Relaxed point defects in HfTiN (Cmmm)

Each is one defect in a periodic cell, named by the atoms that it adds and removes. Nearby atoms may have rearranged, and its site needn't be the most stable one. Unless it was free, the lattice is the bulk crystal's, which may come from another functional.

O in place of one N atom (Hf16N15OTi16), relaxed in r2SCAN:
48
Lattice="0 -7.0059 -6.2877 0 7.0059 -6.2877 7.5215 0 6.2877" pbc="T T T"
Ti 0.007 -1.402 -10.986
Ti 0.002 1.407 -10.986
N 0.006 0.003 -9.425
Hf 2.197 0.005 -9.434
N 0.005 -3.501 -7.86
Ti 0.007 -1.392 -7.864
N 3.766 0.003 -7.855
Ti 0.003 1.397 -7.863
N 0.005 3.508 -7.86
Hf 1.569 -3.511 -6.286
N 0.005 0.003 -6.286
Hf 2.194 0.005 -6.286
Hf 5.326 0 -6.286
Hf 1.569 3.513 -6.286
Ti 3.773 -4.893 -4.717
N 0.005 -3.501 -4.711
Ti 3.759 -2.107 -4.716
Ti 0.007 -1.392 -4.708
N 3.766 0.003 -4.716
Ti 0.002 1.398 -4.708
Ti 3.764 2.113 -4.716
N 0.005 3.508 -4.711
Ti 3.768 4.899 -4.717
Hf 1.573 -3.502 -3.142
N 3.766 -3.5 -3.142
Hf 5.959 -3.498 -3.142
N 0.006 0.003 -3.147
Hf 2.198 0.005 -3.138
Hf 5.335 0.001 -3.146
Hf 1.573 3.504 -3.142
N 3.766 3.506 -3.142
Hf 5.959 3.508 -3.142
Ti 3.763 -4.893 -1.568
Ti 3.768 -2.107 -1.567
Ti 0.008 -1.402 -1.586
N 3.765 0.003 -1.568
Ti 0.003 1.407 -1.586
Ti 3.773 2.113 -1.567
Ti 3.758 4.899 -1.567
N 3.766 -3.5 0.002
Hf 5.963 -3.506 0.002
O 0.006 0.002 0.002
Hf 2.208 0.005 0.002
Hf 5.338 0.001 0.002
N 3.766 3.506 0.002
Hf 5.963 3.517 0.002
N 3.765 0.003 1.572
Hf 5.335 0.001 3.15
